Relaxed surfaces of Rb2In2As2O (P63/mmc)

Miller indices refer to the conventional cell with roughly a = 4.6 Å, c = 20.5 Å. A slab's termination, or an adsorbate's site, needn't be the most stable one. Unless it was free, the lattice is the bulk crystal's, which may come from another functional.

A (0001) slab (8 As, 8 In, 4 O and 8 Rb atoms), relaxed in r2SCAN+rVV10:
28
Lattice="4.4983 0 0 0 7.7912 0 0 0 37.4322" pbc="T T F"
Rb 0 7.757 8.319
As 0 2.601 10.332
As 2.249 6.484 10.395
In 2.249 1.337 11.241
In 0 5.149 11.212
O 2.249 1.302 13.348
O 0 5.187 13.322
Rb 0 7.786 13.319
Rb 2.249 3.898 13.352
In 2.249 1.295 15.449
In 0 5.193 15.435
As 0 2.599 16.306
As 2.249 6.488 16.297
Rb 0 0 18.712
Rb 2.249 3.896 18.721
As 2.249 1.297 21.126
As 0 5.199 21.135
In 0 2.6 21.983
In 2.249 6.494 21.997
O 0 2.594 24.084
Rb 2.249 3.901 24.113
O 2.249 6.499 24.11
Rb 0 7.789 24.08
In 0 2.558 26.191
In 2.249 6.537 26.22
As 0 5.203 27.037
As 2.249 1.295 27.101
Rb 2.249 3.93 29.113

A (0001) slab (4 As, 4 In, 2 O and 4 Rb atoms), relaxed in r2SCAN+rVV10 with the first 7 atoms held:
14
Lattice="4.4983 0 0 -2.2491 3.8956 0 0 0 35.3253" pbc="T T F"
Rb 0 0 13.333
As 0 2.597 15.751
In 2.249 1.299 16.609
Rb 0 0 18.716
O 2.249 1.299 18.716
In 2.249 1.299 20.823
As 0 2.597 21.681
Rb 0 0 7.38
O 0 2.597 8.05
In 0 2.597 10.05
As 2.249 1.299 11
Rb 0 0 24.01
As 2.249 1.299 26.675
In 0 2.597 27.292
